Relaxed structures from a DFT study of a Si dangling bond (backed by three O) near the interface of SiO2 on Si0.5Ge0.5(001) strained to Si

They can include metastable forms and reference structures, such as a clean host or a free molecule. Learned potentials proposed many of the starting structures, and made any amorphous part.

A reaction's end (Ge44H7O69Si89, charge +1), relaxed in r2SCAN:
209
Lattice="10.8886 0 0 0 10.8886 0 0.5626 0.159 30.5215" pbc="T T T"
O 2.863 8.153 0.126
O 8.38 2.651 0.223
Si 4.4 4.156 0.634
Si 1.694 7.079 0.601
Si 1.33 1.23 0.717
Si 7.288 1.524 0.746
Si 9.144 9.092 0.748
Si 3.92 9.315 0.657
Si 9.443 3.768 0.831
Si 7.501 7.344 0.76
Si 2.8 5.39 1.875
Ge 5.621 8.223 1.947
Ge 5.722 2.786 2.032
Si 8.311 5.483 1.989
Ge 0.138 8.221 1.972
Si 2.801 10.867 2.03
Si 8.28 10.812 2.112
Ge 0.101 2.622 2.17
Ge 4.205 6.76 3.313
Ge 4.22 1.384 3.363
Si 1.53 4.072 3.395
Ge 9.707 6.779 3.429
Si 1.48 9.541 3.448
Si 7.019 4.147 3.467
Si 6.879 9.549 3.486
Ge 9.617 1.257 3.559
Si 2.887 2.76 4.792
Ge 5.557 5.423 4.831
Si 2.874 8.166 4.752
Si 8.304 8.184 4.796
Si 8.319 2.757 4.856
Ge 0.17 5.388 4.853
Ge 0.137 10.804 4.938
Ge 5.534 10.894 4.875
Ge 1.548 1.377 6.228
Si 4.193 4.078 6.24
Ge 1.566 6.808 6.221
Ge 6.973 6.816 6.224
Si 4.155 9.505 6.222
Ge 6.963 1.39 6.253
Si 9.662 4.059 6.26
Si 9.606 9.476 6.279
Si 2.869 5.416 7.648
Si 8.3 5.402 7.622
Ge 0.147 8.163 7.647
Ge 5.577 8.207 7.636
Si 2.838 10.848 7.631
Ge 0.159 2.737 7.669
Ge 5.583 2.768 7.662
Si 8.287 10.86 7.65
Ge 4.179 1.353 9.02
Ge 9.647 6.76 9.036
Ge 9.634 1.344 9.07
Si 1.546 4.076 9.059
Si 6.983 4.092 9.064
Ge 4.204 6.804 9.064
Si 1.509 9.525 9.052
Si 6.946 9.543 9.058
Si 8.299 8.166 10.399
Si 2.886 2.741 10.452
Si 8.306 2.752 10.475
Ge 5.603 5.416 10.478
Ge 11.032 5.378 10.458
Si 2.855 8.206 10.456
Ge 11.024 10.84 10.483
Ge 5.55 10.888 10.452
Ge 1.54 6.777 11.848
Si 9.595 9.478 11.823
Ge 1.561 1.355 11.861
Ge 6.913 1.401 11.877
Si 4.221 4.069 11.873
Si 9.663 4.063 11.889
Ge 7.006 6.814 11.874
Si 4.169 9.57 11.863
Ge 10.96 8.114 13.213
Ge 5.587 8.245 13.207
Si 8.216 10.803 13.177
Ge 11.069 2.726 13.272
Si 2.909 5.412 13.259
Si 8.342 5.414 13.291
Si 2.865 10.886 13.329
Ge 5.562 2.791 13.378
Ge 9.6 1.245 14.505
Ge 4.267 6.851 14.629
Si 1.459 9.439 14.561
Si 1.593 4.076 14.66
Si 7.021 4.146 14.746
Si 6.913 9.541 14.681
Ge 4.173 1.393 14.831
Ge 9.645 6.777 14.764
Si 10.936 10.72 15.861
Si 8.374 2.657 15.971
Si 2.803 8.166 15.977
Ge 11.13 5.385 16.1
Ge 5.815 5.707 16.122
Si 8.276 8.242 16.084
Si 3.028 2.995 16.224
Ge 5.618 10.887 16.192
O 1.089 0.895 16.551
Si 10.08 3.606 17.251
Si 7.32 1.166 17.431
Si 4.236 4.602 17.366
Si 1.833 6.577 17.402
Si 3.977 9.599 17.375
Si 9.446 9.757 17.38
Si 0.81 2 17.702
O 2.304 2.65 17.717
Ge 6.951 7.183 17.771
O 3.074 5.635 17.926
O 8.414 10.928 17.932
H 3.065 10.545 18.079
H 9.654 3.988 18.611
O 6.82 2.008 18.745
O 5.021 3.976 18.653
O 1.121 7.204 18.731
O 10.002 8.964 18.714
Si 5.352 8.55 18.897
O 11.231 1.174 19.02
Si 6.332 3.406 19.394
O 7.553 4.482 19.456
O 9.605 6.414 19.494
Si 10.647 7.668 19.452
Si 8.018 6.039 19.648
O 5.943 9.841 19.763
O 4.796 7.524 20.075
Si 10.935 1.227 20.597
O 5.858 3.109 20.902
O 9.342 1.165 20.962
O 11.057 8.134 20.954
O 0.671 2.607 21.133
O 7.733 6.365 21.242
Si 5.654 10.411 21.248
O 4.657 0.786 21.329
O 0.717 10.784 21.256
O 3.261 2.968 21.538
Si 4.723 2.349 21.749
Si 4.586 7.676 21.667
O 1.593 4.976 21.861
Si 10.952 9.444 21.889
O 7.052 10.892 21.883
Si 1.769 3.353 22.038
O 3.056 7.288 22.023
Si 8.615 0.262 22.098
O 4.961 9.202 22.113
O 9.374 9.723 22.171
O 5.534 6.704 22.552
Si 7.04 6.129 22.681
Si 2.322 6.072 22.792
O 7.026 4.571 23.148
O 5.223 2.543 23.288
O 0.809 9.17 23.296
O 8.769 1.013 23.523
O 1.465 2.855 23.546
O 3.465 5.236 23.589
O 1.33 6.674 23.916
O 7.741 6.987 23.885
Si 6.229 3.521 24.096
H 1.926 3.25 24.291
Si 0.702 8.059 24.451
O 10.06 7.782 24.829
Si 8.15 1.262 24.973
O 7.226 2.583 24.964
Si 3.917 5.098 25.114
H 5.299 8.743 25.061
O 5.361 4.401 25.154
Si 8.633 7.195 25.213
O 7.26 10.816 25.41
O 2.759 4.213 25.808
O 4.023 6.59 25.782
O 1.465 8.582 25.768
O 9.362 1.447 26.014
O 8.754 5.798 26.02
O 5.461 8.805 26.019
O 7.961 8.336 26.197
H 2.831 10.636 26.338
Si 7.015 9.601 26.42
O 0.795 2.68 26.67
Si 4.5 7.584 26.935
Si 2.158 9.471 26.921
Si 2.066 3.565 27.122
Si 10.193 2.232 27.155
O 9.389 3.604 27.494
Si 9.018 5.184 27.503
O 3.34 8.486 27.546
O 3.171 2.62 27.818
O 5.323 4.184 27.897
O 6.787 10.101 27.911
O 5.487 6.864 27.96
O 1.098 9.945 28.032
O 1.673 4.781 28.094
O 5.425 1.473 28.235
O 10.237 6.036 28.17
O 7.647 5.368 28.334
O 10.368 1.169 28.365
Si 4.611 2.846 28.512
Si 6.069 5.452 28.599
Si 6.135 0.242 29.023
Si 0.617 5.534 29.064
Si 11.039 10.755 29.082
O 9.928 9.737 29.68
O 1.435 6.731 29.773
H 7.759 7.291 29.846
O 5.063 10.249 29.838
O 7.288 0.88 29.939
O 4.462 3.154 30.088
O 10.918 4.463 30.104
H 2.483 2.284 30.243
O 5.748 5.42 30.183
O 0.998 0.321 30.364

A reaction's end (Ge44H7O69Si89, charge +1), relaxed in r2SCAN:
209
Lattice="10.8886 0 0 0 10.8886 0 0.5626 0.159 30.5215" pbc="T T T"
O 2.851 8.165 0.114
O 8.381 2.66 0.245
Si 4.399 4.128 0.635
Si 1.693 7.077 0.585
Si 3.934 9.315 0.631
Si 1.333 1.259 0.731
Si 7.284 1.54 0.775
Si 7.491 7.338 0.763
Si 9.135 9.081 0.767
Si 9.433 3.783 0.855
Si 2.797 5.382 1.861
Ge 5.613 8.221 1.947
Si 8.299 5.489 2.008
Ge 0.139 8.212 1.971
Si 2.815 10.874 2.01
Ge 5.718 2.789 2.059
Si 8.277 10.814 2.121
Ge 0.094 2.633 2.186
Ge 4.197 6.755 3.307
Ge 4.217 1.381 3.372
Si 1.53 4.08 3.399
Ge 9.705 6.781 3.438
Si 1.487 9.546 3.432
Si 7.011 4.154 3.485
Si 6.874 9.547 3.487
Ge 9.614 1.257 3.568
Si 2.871 8.168 4.745
Si 2.884 2.761 4.794
Ge 5.547 5.43 4.839
Si 8.301 8.187 4.8
Si 8.315 2.758 4.862
Ge 0.17 5.391 4.859
Ge 0.143 10.802 4.934
Ge 5.532 10.891 4.88
Ge 1.546 1.378 6.229
Si 4.188 4.079 6.244
Ge 1.565 6.814 6.221
Ge 6.969 6.82 6.228
Si 4.151 9.502 6.222
Ge 6.959 1.39 6.257
Si 9.661 4.06 6.263
Si 9.607 9.479 6.277
Si 2.865 5.419 7.648
Si 8.297 5.404 7.622
Ge 0.145 8.165 7.647
Ge 5.573 8.209 7.639
Si 2.837 10.849 7.63
Si 8.287 10.862 7.65
Ge 0.157 2.737 7.671
Ge 5.58 2.77 7.664
Ge 4.176 1.353 9.02
Ge 9.645 6.762 9.035
Ge 9.632 1.345 9.071
Si 1.543 4.078 9.059
Si 6.981 4.093 9.064
Ge 4.201 6.804 9.065
Si 1.507 9.526 9.051
Si 6.945 9.546 9.057
Si 2.884 2.742 10.45
Si 8.297 8.167 10.397
Si 8.303 2.753 10.475
Ge 5.601 5.416 10.477
Ge 11.029 5.379 10.457
Si 2.852 8.207 10.454
Ge 11.022 10.841 10.482
Ge 5.549 10.89 10.452
Ge 1.537 6.778 11.846
Si 9.592 9.479 11.82
Ge 1.558 1.357 11.859
Ge 6.911 1.403 11.877
Si 4.219 4.068 11.87
Si 9.66 4.064 11.887
Ge 7.004 6.814 11.872
Si 4.167 9.57 11.86
Ge 10.957 8.115 13.21
Ge 5.584 8.245 13.203
Si 8.216 10.805 13.175
Ge 11.066 2.727 13.269
Si 2.907 5.412 13.255
Si 8.339 5.414 13.289
Si 2.863 10.887 13.326
Ge 5.559 2.792 13.377
Ge 9.6 1.246 14.505
Ge 4.265 6.85 14.624
Si 1.456 9.441 14.556
Si 1.591 4.076 14.655
Si 7.018 4.146 14.744
Si 6.911 9.541 14.675
Ge 4.171 1.392 14.828
Ge 9.642 6.778 14.761
Si 10.934 10.719 15.86
Si 8.37 2.656 15.969
Si 2.801 8.166 15.968
Ge 11.128 5.386 16.094
Ge 5.813 5.708 16.118
Si 8.269 8.239 16.078
Si 3.024 2.995 16.218
Ge 5.614 10.884 16.186
O 1.085 0.884 16.565
Si 10.078 3.607 17.243
Si 7.315 1.162 17.426
Si 4.234 4.599 17.359
Si 1.834 6.577 17.394
Si 3.972 9.597 17.367
Si 9.441 9.754 17.371
Si 0.806 2.003 17.703
O 2.3 2.652 17.711
Ge 6.943 7.186 17.764
O 3.072 5.633 17.917
O 8.413 10.926 17.925
H 3.058 10.546 18.065
O 5.017 3.968 18.644
H 9.663 3.989 18.606
O 6.813 2 18.74
O 1.124 7.206 18.722
O 10.003 8.963 18.704
Si 5.344 8.552 18.892
O 11.222 1.201 19.033
Si 6.333 3.404 19.382
O 7.557 4.476 19.416
Si 10.646 7.663 19.437
O 9.606 6.41 19.469
Si 8.018 6.032 19.627
O 5.937 9.852 19.737
O 4.785 7.527 20.066
Si 10.93 1.245 20.612
O 5.874 3.123 20.897
O 11.053 8.129 20.942
O 9.341 1.191 20.986
O 0.681 2.611 21.162
O 7.737 6.343 21.219
Si 5.641 10.426 21.224
O 0.706 10.787 21.249
O 4.648 0.808 21.296
O 3.275 2.999 21.515
Si 4.731 2.364 21.736
Si 4.589 7.689 21.664
O 7.037 10.92 21.85
O 1.595 4.982 21.895
Si 10.925 9.448 21.86
Si 1.791 3.358 22.049
O 3.059 7.293 22.027
Si 8.596 0.267 22.098
O 4.939 9.224 22.072
O 9.348 9.718 22.125
O 5.546 6.71 22.525
Si 7.045 6.128 22.664
Si 2.342 6.08 22.809
O 7.015 4.574 23.145
O 5.215 2.551 23.28
O 0.761 9.176 23.286
O 8.752 0.964 23.545
O 1.531 2.843 23.562
O 3.474 5.256 23.622
O 7.797 6.974 23.836
O 1.335 6.688 23.931
Si 6.226 3.52 24.097
H 1.982 3.275 24.294
Si 0.655 8.052 24.414
O 10.059 7.779 24.9
Si 8.104 1.22 24.989
O 7.225 2.577 24.953
Si 3.936 5.12 25.148
O 5.366 4.392 25.168
Si 8.589 7.214 25.216
O 7.193 10.817 25.427
O 1.455 8.65 25.73
O 2.766 4.221 25.827
O 4.036 6.59 25.833
O 9.343 1.434 26.013
O 8.719 5.809 26.022
O 7.905 8.346 26.163
O 5.4 8.886 26.241
H 3.247 10.459 26.224
Si 6.888 9.576 26.426
H 2.759 10.928 26.581
O 0.81 2.644 26.661
Si 4.617 7.631 26.912
Si 10.186 2.232 27.125
Si 2.072 3.549 27.122
Si 2.006 9.117 27.11
O 9.416 3.615 27.472
Si 9.012 5.189 27.491
O 3.293 8.366 27.613
O 3.176 2.59 27.811
O 5.339 4.149 27.91
O 6.947 10.167 27.934
O 5.484 6.825 28
O 1.11 9.981 28.049
O 1.658 4.741 28.117
O 10.247 6.041 28.147
O 5.417 1.437 28.232
O 10.366 1.177 28.356
O 7.661 5.338 28.358
Si 4.621 2.816 28.515
Si 6.076 5.427 28.61
Si 6.185 0.227 29.01
Si 0.609 5.53 29.063
Si 10.998 10.797 29.125
O 1.437 6.752 29.733
O 9.936 9.729 29.688
H 7.763 7.281 29.847
O 5.102 10.206 29.802
O 7.265 0.917 29.977
O 4.462 3.12 30.093
O 10.9 4.501 30.132
H 2.455 2.318 30.243
O 5.768 5.38 30.199
O 0.999 0.344 30.37

A reaction's end (Ge44H7O69Si89, charge +1), relaxed in HSE06:
209
Lattice="10.8886 0 0 0 10.8886 0 0.5626 0.159 30.5215" pbc="T T T"
O 2.873 8.144 0.143
O 8.377 2.653 0.247
Si 4.408 4.163 0.638
Si 1.704 7.073 0.614
Si 1.337 1.214 0.72
Si 3.927 9.306 0.67
Si 7.289 1.524 0.76
Si 9.443 3.765 0.849
Si 7.514 7.34 0.783
Si 9.153 9.094 0.761
Si 2.812 5.393 1.888
Ge 5.719 2.783 2.041
Si 8.315 5.479 2.01
Ge 0.143 8.217 1.981
Ge 5.63 8.218 1.96
Si 2.798 10.851 2.04
Si 8.282 10.809 2.121
Ge 0.112 2.615 2.173
Ge 4.211 6.759 3.326
Ge 4.216 1.379 3.367
Si 1.539 4.069 3.398
Ge 9.713 6.777 3.441
Si 7.019 4.144 3.476
Si 1.484 9.532 3.461
Si 6.885 9.547 3.494
Ge 9.622 1.255 3.564
Si 2.889 2.757 4.796
Ge 5.559 5.42 4.84
Si 2.878 8.163 4.762
Si 8.307 8.183 4.801
Si 8.322 2.755 4.858
Ge 0.178 5.382 4.856
Ge 0.139 10.799 4.944
Ge 5.534 10.892 4.878
Ge 1.55 1.374 6.231
Si 4.192 4.075 6.245
Ge 1.571 6.802 6.226
Ge 6.977 6.814 6.228
Si 4.156 9.504 6.226
Ge 6.966 1.386 6.255
Si 9.664 4.057 6.26
Si 9.606 9.474 6.283
Si 8.304 5.398 7.621
Ge 0.149 8.159 7.646
Ge 5.578 8.205 7.637
Si 2.841 10.845 7.632
Ge 0.159 2.735 7.669
Ge 5.586 2.766 7.661
Si 2.872 5.411 7.652
Si 8.288 10.856 7.651
Ge 4.18 1.351 9.018
Ge 9.648 6.758 9.035
Si 1.511 9.521 9.048
Ge 9.633 1.342 9.07
Si 1.547 4.073 9.059
Si 6.987 4.09 9.061
Ge 4.204 6.803 9.065
Si 6.948 9.541 9.058
Si 2.887 2.739 10.447
Si 8.299 8.164 10.394
Ge 5.552 10.886 10.45
Si 8.304 2.75 10.472
Ge 5.606 5.413 10.472
Ge 11.034 5.377 10.455
Si 2.853 8.205 10.453
Ge 11.025 10.836 10.477
Ge 1.54 6.776 11.847
Si 9.594 9.475 11.815
Ge 1.562 1.351 11.854
Ge 6.912 1.4 11.876
Si 4.22 4.067 11.864
Si 9.661 4.062 11.882
Ge 7.007 6.812 11.869
Si 4.165 9.57 11.856
Si 2.912 5.409 13.25
Ge 10.958 8.116 13.209
Ge 5.582 8.243 13.195
Si 8.217 10.796 13.168
Ge 11.068 2.724 13.258
Si 8.341 5.412 13.281
Si 2.864 10.883 13.323
Ge 5.557 2.79 13.372
Ge 9.603 1.243 14.493
Si 1.593 4.072 14.643
Ge 4.264 6.85 14.621
Si 1.46 9.441 14.557
Si 7.018 4.146 14.734
Si 6.909 9.537 14.667
Ge 4.168 1.39 14.824
Ge 9.638 6.777 14.754
Si 8.371 2.655 15.948
Si 10.932 10.718 15.853
Si 2.802 8.165 15.97
Ge 11.131 5.384 16.075
Ge 5.815 5.709 16.112
Si 8.26 8.235 16.071
Si 3.016 2.994 16.211
Ge 5.616 10.882 16.178
O 1.077 0.878 16.57
Si 10.074 3.609 17.221
Si 4.228 4.599 17.348
Si 7.32 1.167 17.41
Si 1.83 6.571 17.387
Si 3.979 9.595 17.367
Si 9.433 9.751 17.354
Si 0.799 2.006 17.695
O 2.29 2.654 17.698
Ge 6.944 7.179 17.768
O 3.069 5.632 17.906
O 8.412 10.928 17.904
H 3.068 10.543 18.065
O 5.021 3.974 18.629
H 9.639 4.006 18.573
O 6.82 2.015 18.716
O 1.107 7.195 18.708
O 9.993 8.95 18.677
Si 5.346 8.551 18.896
O 11.216 1.216 19.029
Si 6.326 3.404 19.375
O 7.546 4.479 19.446
Si 10.64 7.668 19.43
O 9.598 6.416 19.492
Si 8.016 6.031 19.646
O 5.932 9.841 19.759
O 4.792 7.531 20.076
Si 10.927 1.25 20.605
O 5.844 3.101 20.877
O 11.057 8.154 20.921
O 9.338 1.187 20.977
O 0.664 2.62 21.154
O 7.736 6.347 21.24
Si 5.648 10.413 21.242
O 0.707 10.799 21.243
O 4.649 0.784 21.321
O 3.255 2.967 21.537
Si 4.716 2.347 21.734
Si 4.592 7.682 21.668
O 1.598 4.979 21.881
Si 10.944 9.455 21.863
O 7.047 10.896 21.867
Si 1.771 3.356 22.05
O 3.067 7.286 22.026
Si 8.608 0.264 22.092
O 4.958 9.209 22.11
O 9.366 9.726 22.137
O 5.551 6.723 22.551
Si 7.048 6.13 22.681
Si 2.325 6.082 22.801
O 7.009 4.576 23.153
O 5.223 2.542 23.268
O 0.791 9.179 23.271
O 8.759 0.984 23.53
O 1.479 2.853 23.555
O 3.463 5.253 23.606
O 1.327 6.697 23.91
O 7.769 6.974 23.879
Si 6.216 3.514 24.089
H 1.925 3.259 24.301
Si 0.7 8.083 24.438
O 10.066 7.805 24.84
O 7.218 2.576 24.944
Si 8.144 1.259 24.974
Si 3.913 5.095 25.126
H 5.266 8.785 25.098
O 5.342 4.371 25.156
Si 8.644 7.204 25.212
O 7.255 10.823 25.432
O 1.478 8.624 25.735
O 2.744 4.226 25.82
O 4.044 6.58 25.796
O 9.358 1.466 26.005
O 8.777 5.815 26.028
O 5.456 8.811 26.049
O 7.952 8.342 26.185
Si 7.013 9.605 26.435
H 2.848 10.649 26.374
O 0.798 2.675 26.683
Si 2.155 9.477 26.92
Si 4.498 7.579 26.95
Si 2.066 3.564 27.131
Si 10.191 2.235 27.152
O 9.396 3.611 27.491
Si 9.03 5.191 27.506
O 3.321 8.47 27.54
O 3.183 2.631 27.816
O 5.345 4.179 27.908
O 6.793 10.107 27.925
O 5.478 6.86 27.979
O 1.082 9.936 28.022
O 1.666 4.766 28.114
O 10.245 6.033 28.184
O 5.421 1.472 28.263
O 7.654 5.382 28.327
O 10.355 1.157 28.35
Si 4.616 2.852 28.522
Si 6.08 5.452 28.607
Si 6.138 0.242 29.04
Si 0.619 5.528 29.082
Si 11.034 10.753 29.075
O 9.934 9.739 29.695
O 1.447 6.714 29.791
H 7.779 7.275 29.871
O 5.076 10.243 29.857
O 7.286 0.882 29.956
O 4.45 3.177 30.09
O 10.909 4.472 30.125
O 5.768 5.415 30.189
O 1.006 0.332 30.341
H 2.529 2.261 30.268

A reaction's end (Ge44H7O69Si89, charge +1), relaxed in HSE06:
209
Lattice="10.8886 0 0 0 10.8886 0 0.5626 0.159 30.5215" pbc="T T T"
O 2.861 8.157 0.129
O 8.381 2.659 0.264
Si 4.408 4.139 0.637
Si 1.704 7.07 0.598
Si 3.939 9.307 0.645
Si 1.342 1.242 0.738
Si 7.286 1.538 0.783
Si 7.506 7.334 0.783
Si 9.148 9.083 0.776
Si 9.435 3.778 0.869
Si 2.812 5.386 1.874
Si 8.305 5.484 2.025
Ge 0.146 8.207 1.98
Ge 5.624 8.216 1.957
Si 2.811 10.855 2.025
Ge 5.716 2.786 2.062
Si 8.281 10.811 2.126
Ge 0.104 2.625 2.189
Ge 4.205 6.755 3.32
Ge 4.215 1.376 3.375
Si 1.541 4.077 3.401
Ge 9.711 6.779 3.448
Si 1.49 9.536 3.447
Si 7.012 4.15 3.491
Si 6.881 9.544 3.493
Ge 9.619 1.254 3.572
Si 2.888 2.759 4.798
Ge 5.551 5.426 4.847
Si 2.877 8.164 4.755
Si 8.305 8.186 4.803
Si 8.318 2.756 4.864
Ge 0.178 5.385 4.861
Ge 0.144 10.797 4.94
Ge 5.534 10.889 4.881
Ge 1.549 1.375 6.231
Si 4.189 4.076 6.248
Ge 1.571 6.807 6.226
Ge 6.974 6.818 6.231
Si 4.154 9.501 6.225
Ge 6.963 1.387 6.258
Si 9.663 4.057 6.262
Si 9.607 9.477 6.282
Si 8.302 5.399 7.621
Ge 0.147 8.162 7.646
Ge 5.575 8.207 7.639
Si 2.84 10.845 7.63
Ge 0.157 2.735 7.67
Ge 5.583 2.767 7.662
Si 2.869 5.414 7.652
Si 8.289 10.858 7.651
Ge 4.178 1.351 9.018
Ge 9.646 6.759 9.034
Si 1.509 9.523 9.047
Ge 9.631 1.343 9.07
Si 1.545 4.075 9.058
Si 6.985 4.091 9.06
Ge 4.202 6.803 9.065
Si 6.947 9.544 9.057
Si 2.885 2.74 10.445
Si 8.297 8.165 10.392
Ge 5.551 10.888 10.45
Si 8.302 2.752 10.472
Ge 5.604 5.413 10.471
Ge 11.032 5.378 10.454
Si 2.85 8.207 10.451
Ge 11.024 10.837 10.476
Ge 1.537 6.778 11.845
Si 9.592 9.477 11.812
Ge 1.56 1.353 11.852
Ge 6.911 1.402 11.877
Si 4.218 4.067 11.861
Si 9.658 4.064 11.88
Ge 7.005 6.813 11.867
Si 4.163 9.571 11.853
Si 2.91 5.41 13.245
Ge 10.955 8.117 13.206
Ge 5.58 8.244 13.191
Si 8.217 10.798 13.167
Ge 11.065 2.726 13.255
Si 8.338 5.412 13.279
Si 2.862 10.884 13.32
Ge 5.553 2.792 13.37
Ge 9.603 1.245 14.493
Si 1.591 4.074 14.638
Ge 4.263 6.849 14.616
Si 1.457 9.443 14.553
Si 7.015 4.147 14.731
Si 6.906 9.538 14.662
Ge 4.165 1.39 14.822
Ge 9.635 6.778 14.751
Si 8.366 2.655 15.946
Si 10.93 10.718 15.853
Si 2.8 8.165 15.961
Ge 11.128 5.385 16.069
Ge 5.812 5.709 16.108
Si 8.253 8.233 16.066
Si 3.012 2.994 16.206
Ge 5.613 10.88 16.173
O 1.071 0.869 16.586
Si 10.071 3.61 17.214
Si 4.226 4.597 17.343
Si 9.427 9.748 17.347
Si 7.315 1.164 17.407
Si 1.83 6.571 17.378
Si 3.974 9.594 17.358
Si 0.794 2.01 17.698
O 2.285 2.657 17.692
Ge 6.937 7.181 17.764
O 3.067 5.631 17.898
O 8.411 10.928 17.898
H 3.062 10.546 18.05
O 5.018 3.967 18.621
H 9.643 4.008 18.567
O 6.814 2.01 18.712
O 1.109 7.196 18.699
O 9.993 8.95 18.669
Si 5.337 8.553 18.892
O 11.207 1.244 19.043
Si 6.326 3.403 19.366
O 7.548 4.475 19.417
Si 10.638 7.664 19.416
O 9.599 6.413 19.471
Si 8.016 6.026 19.631
O 5.925 9.852 19.736
O 4.779 7.533 20.066
Si 10.921 1.265 20.619
O 5.853 3.112 20.873
O 11.054 8.151 20.91
O 9.336 1.205 21
O 0.669 2.623 21.185
O 7.742 6.331 21.223
Si 5.637 10.423 21.222
O 0.7 10.802 21.237
O 4.644 0.801 21.299
O 3.263 2.988 21.524
Si 4.722 2.358 21.727
Si 4.593 7.691 21.663
Si 10.923 9.459 21.836
O 7.037 10.913 21.838
O 1.601 4.982 21.911
O 3.067 7.288 22.028
Si 8.592 0.265 22.096
Si 1.787 3.36 22.065
O 4.939 9.224 22.073
O 9.348 9.723 22.104
O 5.558 6.721 22.52
Si 7.05 6.128 22.666
Si 2.345 6.086 22.815
O 7.002 4.577 23.149
O 5.218 2.549 23.264
O 0.757 9.182 23.26
O 8.741 0.942 23.55
O 1.53 2.848 23.576
O 3.471 5.267 23.635
O 7.805 6.966 23.841
O 1.336 6.706 23.925
Si 6.218 3.514 24.09
H 1.969 3.286 24.307
Si 0.654 8.071 24.397
O 7.22 2.572 24.937
O 10.061 7.798 24.886
Si 8.101 1.22 24.99
O 5.349 4.367 25.166
Si 3.933 5.116 25.156
Si 8.599 7.225 25.214
O 7.192 10.826 25.449
O 1.454 8.681 25.706
O 2.755 4.231 25.837
O 4.052 6.582 25.84
O 9.343 1.452 26.003
O 8.748 5.829 26.029
O 7.913 8.358 26.156
O 5.41 8.877 26.248
H 3.187 10.474 26.171
Si 6.89 9.578 26.436
H 2.774 10.933 26.626
O 0.813 2.643 26.673
Si 4.618 7.63 26.916
Si 10.185 2.236 27.122
Si 2.071 3.55 27.131
Si 2.005 9.133 27.089
O 9.421 3.622 27.469
Si 9.023 5.197 27.493
O 3.285 8.371 27.588
O 3.185 2.6 27.811
O 5.358 4.145 27.917
O 6.934 10.166 27.943
O 5.472 6.822 28.011
O 1.107 9.98 28.037
O 1.654 4.729 28.134
O 10.255 6.037 28.163
O 10.357 1.166 28.341
O 5.411 1.439 28.259
O 7.665 5.354 28.345
Si 4.625 2.824 28.523
Si 6.083 5.43 28.612
Si 6.184 0.227 29.026
Si 0.612 5.522 29.08
Si 11 10.797 29.116
O 9.95 9.73 29.699
O 1.448 6.733 29.755
O 5.109 10.209 29.826
H 7.785 7.265 29.87
O 7.268 0.915 29.987
O 4.45 3.147 30.093
O 10.894 4.503 30.149
O 5.785 5.379 30.201
O 1.01 0.358 30.346
H 2.508 2.296 30.275
